Relaxed structures from a DFT study of gaseous Hf(NH2)(NMe2); name: amido(dimethylamido)hafnium

They can include metastable forms and fragments. An ion may have rearranged or come apart. Learned potentials proposed many of the starting structures.

The neutral form of Hf(NH2)(NMe2) (2 C, 8 H, 1 Hf and 2 N atoms, singlet), relaxed in ωB97X-D3(BJ):
13
pbc="F F F"
Hf -1.427 -0.565 0.557
N -2.478 0.559 1.848
H -2.319 1.465 2.266
H -3.367 0.198 2.193
C 1.266 0.909 -0.263
N 0.338 -0.2 -0.323
C 0.775 -1.274 -1.205
H 1.414 1.37 -1.258
H 0.884 1.687 0.416
H 2.258 0.589 0.112
H 0.887 -0.929 -2.25
H 0.033 -2.098 -1.217
H 1.736 -1.712 -0.876

The cation of Hf(NH2)(NMe2) (2 C, 8 H, 1 Hf and 2 N atoms, charge +1, doublet), relaxed in ωB97X-D3(BJ):
13
pbc="F F F"
Hf -1.495 -0.817 0.49
N -2.224 0.563 1.69
H -1.792 1.455 1.917
H -3.103 0.511 2.202
C 1.039 0.897 -0.121
N 0.213 -0.302 -0.293
C 0.791 -1.282 -1.229
H 1.17 1.414 -1.084
H 0.564 1.593 0.586
H 2.031 0.624 0.275
H 0.904 -0.846 -2.234
H 0.134 -2.172 -1.329
H 1.769 -1.638 -0.87

The anion of Hf(NH2)(NMe2) (2 C, 8 H, 1 Hf and 2 N atoms, charge -1, doublet), relaxed in ωB97X-D3(BJ):
13
pbc="F F F"
Hf -0.295 -1.554 -0.457
N -0.691 -2.09 -2.412
H -0.853 -3.088 -2.557
H -0.77 -1.617 -3.301
C 0.325 0.183 1.911
N 0.116 0.251 0.485
C 0.231 1.581 -0.039
H 1.339 0.529 2.213
H -0.416 0.786 2.482
H 0.226 -0.864 2.261
H 1.236 2.027 0.14
H 0.064 1.575 -1.131
H -0.513 2.282 0.405
